Relaxed structures: Pnma SrIn2O4(100) on P63/mmc MoS2(0001)

1 cell of SrIn2O4(100) on 4 of MoS2(0001), with [010] along [11-20]; the film is strained by −3.1% and −4.5% in the plane and +3.6% along its normal. The learned potential PET-MAD placed the film on the substrate, for up to three pairs of terminations. DFT then relaxed up to 6 Å on each side of the interface, with the rest of the substrate held and the rest of the film rigid, and the same atoms of each slab alone.

The interface (16 In, 16 Mo, 32 O, 32 S and 8 Sr atoms), relaxed in r2SCAN+rVV10:
104
Lattice="3.1748 0 0 0 10.9977 0 0 0 57.6" pbc="T T F"
S 1.586 0.918 6.7
S 3.174 3.667 6.7
S 1.586 6.417 6.7
S 3.174 9.166 6.7
Mo 3.173 1.833 8.255
Mo 1.585 4.583 8.255
Mo 3.173 7.332 8.255
Mo 1.585 10.082 8.255
S 1.585 0.918 9.811
S 3.173 3.668 9.811
S 1.585 6.417 9.811
S 3.173 9.167 9.811
S 0 1.833 12.861
S 1.587 4.582 12.861
S 0 7.332 12.861
S 1.587 10.081 12.861
Mo 1.587 0.916 14.416
Mo 0 3.666 14.416
Mo 1.587 6.415 14.416
Mo 0 9.165 14.416
S 0 1.833 15.972
S 1.587 4.582 15.972
S 0 7.332 15.972
S 1.587 10.081 15.972
S 1.587 0.916 19.062
S 0 3.666 19.062
S 1.587 6.415 19.062
S 0 9.165 19.062
Mo 0 1.833 20.618
Mo 1.587 4.582 20.618
Mo 0 7.332 20.618
Mo 1.587 10.081 20.618
S 1.587 0.916 22.173
S 0 3.666 22.173
S 1.587 6.415 22.173
S 0 9.165 22.173
S 0.012 1.829 25.231
S 1.599 4.611 25.234
S 0.011 7.338 25.273
S 1.599 10.061 25.259
Mo 1.599 0.905 26.787
Mo 0.012 3.683 26.774
Mo 1.599 6.422 26.827
Mo 0.012 9.163 26.83
S 0.012 1.843 28.311
S 1.599 4.578 28.356
S 0.012 7.33 28.396
S 1.599 10.088 28.38
Sr 1.607 2.449 30.981
O 0.021 4.244 31.25
O 0.021 0.742 31.757
In 1.609 5.061 32.508
O 1.609 7.12 32.501
In 1.609 10.521 32.602
O 0.021 9.463 33.322
O 1.609 3.026 33.401
In 0.022 7.451 33.886
O 0.022 5.316 34.093
In 0.021 1.969 34.247
O 1.609 0.539 34.54
O 1.609 8.031 35.417
Sr 1.609 4.68 35.845
Sr 0.022 10.008 35.845
O 0.021 2.648 36.285
O 0.022 6.008 37.159
In 1.609 7.436 37.545
O 1.609 10.936 37.556
In 1.608 2.023 37.681
O 0.021 8.671 38.141
O 1.61 3.895 38.634
In 0.022 10.543 39.094
O 0.021 1.628 39.22
In 0.022 5.129 39.231
O 1.609 6.556 39.617
O 1.609 9.97 40.501
Sr 0.021 7.955 40.914
Sr 1.608 2.455 40.953
O 0.023 4.471 41.366
O 0.021 1.056 42.251
O 1.61 7.127 42.647
In 1.609 10.627 42.636
In 1.611 5.042 42.772
O 0.022 9.393 43.234
O 1.609 3.169 43.725
In 0.021 7.519 44.187
In 0.022 1.936 44.324
O 0.023 5.437 44.311
O 1.61 0.508 44.709
O 1.609 8.131 45.577
Sr 1.609 4.509 46.032
Sr 0.023 10.173 46.027
O 0.022 2.536 46.436
O 0.022 6.04 47.338
In 1.61 7.469 47.617
O 1.611 10.799 47.765
In 1.612 1.948 47.972
O 1.608 3.98 48.547
O 0.023 8.513 48.474
O 0.024 1.615 49.329
In 0.022 5.022 49.301
In 0.024 10.564 49.365
O 1.612 6.218 50.199
O 1.611 9.703 50.602
Sr 0.027 7.968 50.899

The strained slab of Pnma SrIn2O4(100) alone (16 In, 32 O and 8 Sr atoms), relaxed in r2SCAN+rVV10:
56
Lattice="3.1748 0 0 0 10.9977 0 0 0 33.6" pbc="T T F"
Sr 1.612 2.441 6.832
O 0.024 4.185 7.121
O 0.024 0.697 7.535
In 1.612 5.031 8.373
O 1.612 7.087 8.391
In 1.612 10.502 8.447
O 1.611 2.982 9.24
O 0.024 9.448 9.18
In 0.024 7.427 9.758
O 0.024 5.277 9.966
In 0.024 1.954 10.117
O 1.611 0.518 10.39
O 1.611 8.014 11.288
Sr 1.612 4.664 11.718
Sr 0.024 9.989 11.706
O 0.023 2.628 12.149
O 0.024 5.989 13.027
In 1.611 7.417 13.412
O 1.611 10.918 13.424
In 1.61 2.004 13.549
O 0.023 8.652 14.008
O 1.612 3.876 14.501
In 0.024 10.524 14.961
O 0.023 1.609 15.088
In 0.024 5.11 15.098
O 1.611 6.538 15.484
O 1.611 9.951 16.368
Sr 1.61 2.436 16.821
Sr 0.023 7.936 16.781
O 0.025 4.452 17.233
O 0.023 1.037 18.118
O 1.612 7.108 18.515
In 1.611 10.608 18.503
In 1.613 5.023 18.639
O 0.024 9.374 19.101
O 1.611 3.151 19.592
In 0.023 7.501 20.054
In 0.024 1.917 20.191
O 0.025 5.418 20.178
O 1.612 0.489 20.576
O 1.611 8.113 21.444
Sr 1.611 4.49 21.899
Sr 0.025 10.154 21.894
O 0.024 2.517 22.303
O 0.024 6.022 23.206
In 1.612 7.45 23.484
O 1.613 10.78 23.633
In 1.614 1.929 23.839
O 0.025 8.494 24.341
O 1.61 3.961 24.414
O 0.026 1.596 25.196
In 0.024 5.003 25.168
In 0.026 10.545 25.233
O 1.614 6.199 26.066
O 1.613 9.684 26.469
Sr 0.029 7.95 26.766

The interface (16 In, 16 Mo, 32 O, 32 S and 8 Sr atoms), relaxed in r2SCAN+rVV10:
104
Lattice="3.1748 0 0 0 10.9977 0 0 0 57.6" pbc="T T F"
S 1.586 0.918 7.132
S 3.174 3.667 7.132
S 1.586 6.417 7.132
S 3.174 9.166 7.132
Mo 3.173 1.833 8.687
Mo 1.585 4.583 8.687
Mo 3.173 7.332 8.687
Mo 1.585 10.082 8.687
S 1.585 0.918 10.243
S 3.173 3.668 10.243
S 1.585 6.417 10.243
S 3.173 9.167 10.243
S 0 1.833 13.293
S 1.587 4.582 13.293
S 0 7.332 13.293
S 1.587 10.081 13.293
Mo 1.587 0.916 14.848
Mo 0 3.666 14.848
Mo 1.587 6.415 14.848
Mo 0 9.165 14.848
S 0 1.833 16.404
S 1.587 4.582 16.404
S 0 7.332 16.404
S 1.587 10.081 16.404
S 1.587 0.916 19.494
S 0 3.666 19.494
S 1.587 6.415 19.494
S 0 9.165 19.494
Mo 0 1.833 21.05
Mo 1.587 4.582 21.05
Mo 0 7.332 21.05
Mo 1.587 10.081 21.05
S 1.587 0.916 22.605
S 0 3.666 22.605
S 1.587 6.415 22.605
S 0 9.165 22.605
S 3.165 1.844 25.673
S 1.577 4.579 25.704
S 3.165 7.331 25.717
S 1.577 10.059 25.717
Mo 1.577 0.926 27.222
Mo 3.165 3.658 27.263
Mo 1.578 6.401 27.26
Mo 3.165 9.16 27.285
S 3.165 1.842 28.789
S 1.577 4.553 28.829
S 3.165 7.311 28.822
S 1.577 10.108 28.83
O 1.551 2.303 31.185
Sr 3.136 0.633 31.541
Sr 1.547 6.197 31.636
O 3.134 8.036 32.025
O 3.135 4.723 32.698
In 1.547 3.212 33.081
O 1.547 10.748 33.198
In 1.546 8.671 33.371
O 3.135 2.035 33.846
O 1.546 6.771 34.281
In 3.134 0.158 34.757
In 3.134 5.528 34.855
O 3.134 9.074 34.895
O 1.546 4.111 35.183
O 1.547 0.726 36.152
Sr 3.133 2.737 36.53
Sr 1.546 8.215 36.599
O 3.132 6.202 36.99
O 3.134 9.616 37.875
In 1.546 0.046 38.26
O 1.546 3.546 38.272
In 1.545 5.63 38.397
O 3.133 1.28 38.856
O 1.546 7.503 39.349
In 3.134 3.153 39.81
O 3.133 5.235 39.936
In 3.134 8.736 39.947
O 1.546 10.164 40.332
O 1.546 2.58 41.216
Sr 3.133 0.564 41.63
Sr 1.545 6.062 41.669
O 3.134 8.079 42.082
O 3.133 4.664 42.966
In 1.546 3.236 43.352
O 1.546 10.734 43.363
In 1.547 8.65 43.487
O 3.134 2.002 43.95
O 1.546 6.777 44.441
In 3.133 0.129 44.902
In 3.133 5.543 45.039
O 3.134 9.044 45.026
O 1.546 4.112 45.374
O 1.546 0.735 46.294
Sr 3.134 2.709 46.596
Sr 1.546 8.196 46.755
O 3.133 6.173 47.193
O 3.133 9.688 47.967
O 1.545 3.561 48.326
In 1.546 0.041 48.479
In 1.546 5.684 48.705
O 3.133 1.335 48.981
O 1.545 7.604 49.409
In 3.133 3.168 49.721
In 3.134 8.831 50.039
O 3.133 5.103 50.14
O 1.547 10.116 50.476

The strained slab of Pnma SrIn2O4(100) alone (16 In, 32 O and 8 Sr atoms), relaxed in r2SCAN+rVV10:
56
Lattice="3.1748 0 0 0 10.9977 0 0 0 33.6" pbc="T T F"
O 1.54 2.407 7.184
Sr 3.128 0.798 7.419
Sr 1.541 6.086 7.636
O 3.128 7.934 7.887
O 3.128 4.704 8.719
O 1.54 10.729 9.045
In 1.54 3.195 9.103
In 1.541 8.65 9.231
O 3.128 2.017 9.846
O 1.54 6.762 10.192
In 3.128 0.117 10.651
In 3.128 5.529 10.823
O 3.128 9.042 10.764
O 1.54 4.11 11.167
O 1.541 0.666 12.066
Sr 3.127 2.695 12.468
Sr 1.54 8.219 12.506
O 3.127 6.191 12.92
O 3.128 9.604 13.805
In 1.541 0.035 14.19
O 1.54 3.535 14.202
In 1.539 5.619 14.327
O 3.127 1.269 14.786
O 1.541 7.491 15.279
In 3.128 3.142 15.74
O 3.127 5.224 15.866
In 3.128 8.725 15.876
O 1.54 10.153 16.262
O 1.54 2.568 17.146
Sr 3.127 0.553 17.559
Sr 1.539 6.051 17.599
O 3.129 8.067 18.011
O 3.127 4.653 18.896
In 1.54 3.225 19.282
O 1.541 10.723 19.293
In 1.542 8.639 19.417
O 3.128 1.991 19.879
O 1.54 6.766 20.37
In 3.127 0.118 20.832
In 3.127 5.532 20.969
O 3.128 9.033 20.956
O 1.54 4.101 21.304
O 1.54 0.724 22.224
Sr 3.128 2.698 22.525
Sr 1.54 8.185 22.685
O 3.128 6.162 23.122
O 3.128 9.676 23.897
O 1.54 3.55 24.256
In 1.54 0.03 24.408
In 1.54 5.673 24.635
O 3.127 1.324 24.911
O 1.539 7.593 25.339
In 3.127 3.157 25.651
In 3.128 8.82 25.969
O 3.128 5.092 26.07
O 1.541 10.105 26.405

The interface (16 In, 16 Mo, 32 O, 32 S and 8 Sr atoms), relaxed in r2SCAN+rVV10:
104
Lattice="3.1748 0 0 0 10.9977 0 0 0 57.6" pbc="T T F"
S 1.586 0.918 7.278
S 3.174 3.667 7.278
S 1.586 6.417 7.278
S 3.174 9.166 7.278
Mo 3.173 1.833 8.834
Mo 1.585 4.583 8.834
Mo 3.173 7.332 8.834
Mo 1.585 10.082 8.834
S 1.585 0.918 10.389
S 3.173 3.668 10.389
S 1.585 6.417 10.389
S 3.173 9.167 10.389
S 0 1.833 13.439
S 1.587 4.582 13.439
S 0 7.332 13.439
S 1.587 10.081 13.439
Mo 1.587 0.916 14.995
Mo 0 3.666 14.995
Mo 1.587 6.415 14.995
Mo 0 9.165 14.995
S 0 1.833 16.55
S 1.587 4.582 16.55
S 0 7.332 16.55
S 1.587 10.081 16.55
S 1.587 0.916 19.64
S 0 3.666 19.64
S 1.587 6.415 19.64
S 0 9.165 19.64
Mo 0 1.833 21.196
Mo 1.587 4.582 21.196
Mo 0 7.332 21.196
Mo 1.587 10.081 21.196
S 1.587 0.916 22.752
S 0 3.666 22.752
S 1.587 6.415 22.752
S 0 9.165 22.752
S 3.165 1.859 25.808
S 1.577 4.592 25.792
S 3.164 7.364 25.79
S 1.578 10.11 25.789
Mo 1.578 0.929 27.349
Mo 1.576 6.423 27.331
Mo 3.164 3.7 27.364
Mo 3.165 9.208 27.355
S 3.166 1.846 28.909
S 1.576 4.616 28.917
S 3.163 7.346 28.862
S 1.578 10.114 28.917
O 1.541 8.842 31.216
O 3.128 3.903 31.522
In 3.127 7.543 31.665
In 3.129 1.92 31.822
O 1.54 6.344 32.289
O 3.127 0.078 32.583
In 1.541 4.415 32.952
O 1.541 2.283 33.229
In 1.54 9.826 33.174
O 3.127 8.46 33.686
O 3.127 4.916 34.448
Sr 1.54 6.95 34.885
Sr 3.127 1.489 34.998
O 1.54 10.518 35.328
O 1.539 2.872 36.24
In 3.126 4.309 36.59
O 3.127 7.808 36.601
In 3.128 9.893 36.725
O 1.539 5.543 37.188
O 3.126 0.768 37.679
In 1.539 7.416 38.14
In 1.539 2.002 38.277
O 1.54 9.498 38.264
O 3.127 3.429 38.662
O 3.127 6.843 39.546
Sr 1.539 4.827 39.959
Sr 3.127 10.325 39.998
O 1.538 1.343 40.41
O 1.54 8.927 41.294
O 3.126 3.999 41.691
In 3.127 7.499 41.68
In 3.125 1.915 41.816
O 1.539 6.264 42.276
O 3.127 0.042 42.769
In 1.54 4.392 43.229
O 1.539 2.309 43.355
In 1.539 9.806 43.366
O 3.126 8.379 43.752
O 3.126 4.965 44.636
Sr 1.539 6.98 45.049
Sr 3.125 1.483 45.088
O 1.541 10.441 45.478
O 1.538 2.899 46.388
In 3.126 4.308 46.741
O 3.127 7.827 46.782
In 3.13 9.9 46.9
O 1.539 5.55 47.339
O 3.127 0.81 47.684
In 1.538 7.432 48.319
In 1.54 1.971 48.452
O 1.541 9.512 48.51
O 3.126 3.486 48.837
O 3.125 6.703 49.646
Sr 1.538 4.88 49.933
Sr 3.131 10.564 50.165
O 1.545 1.166 50.359

The strained slab of Pnma SrIn2O4(100) alone (16 In, 32 O and 8 Sr atoms), relaxed in r2SCAN+rVV10:
56
Lattice="3.1748 0 0 0 10.9977 0 0 0 33.6" pbc="T T F"
O 1.533 8.9 7.212
O 3.121 3.879 7.526
In 3.12 7.616 7.634
In 3.121 1.951 7.97
O 1.533 6.378 8.244
O 3.121 0.111 8.678
In 1.533 4.469 8.961
In 1.533 9.822 9.2
O 1.533 2.346 9.35
O 3.12 8.463 9.703
O 3.121 4.959 10.467
Sr 1.533 6.975 10.919
Sr 3.12 1.495 11.086
O 1.533 10.518 11.371
O 1.532 2.894 12.295
In 3.12 4.325 12.636
O 3.12 7.825 12.647
In 3.121 9.909 12.771
O 1.533 5.559 13.234
O 3.12 0.784 13.725
In 1.532 7.432 14.186
In 1.532 2.018 14.323
O 1.533 9.514 14.31
O 3.12 3.446 14.708
O 3.12 6.859 15.591
Sr 1.533 4.844 16.005
Sr 3.121 10.342 16.043
O 1.532 1.359 16.455
O 1.533 8.943 17.34
O 3.12 4.015 17.737
In 3.12 7.516 17.725
In 3.119 1.931 17.862
O 1.532 6.281 18.321
O 3.12 0.059 18.815
In 1.533 4.408 19.275
O 1.532 2.326 19.401
In 1.533 9.822 19.412
O 3.119 8.395 19.797
O 3.12 4.982 20.681
Sr 3.119 1.499 21.134
Sr 1.532 6.997 21.095
O 1.535 10.457 21.524
O 1.532 2.915 22.433
In 3.119 4.324 22.787
O 3.121 7.843 22.827
In 3.124 9.916 22.946
O 1.532 5.566 23.385
O 3.12 0.826 23.729
In 1.532 7.449 24.365
In 1.533 1.987 24.498
O 1.535 9.529 24.556
O 3.119 3.502 24.883
O 3.119 6.719 25.692
Sr 1.532 4.896 25.979
Sr 3.124 10.58 26.21
O 1.538 1.182 26.404
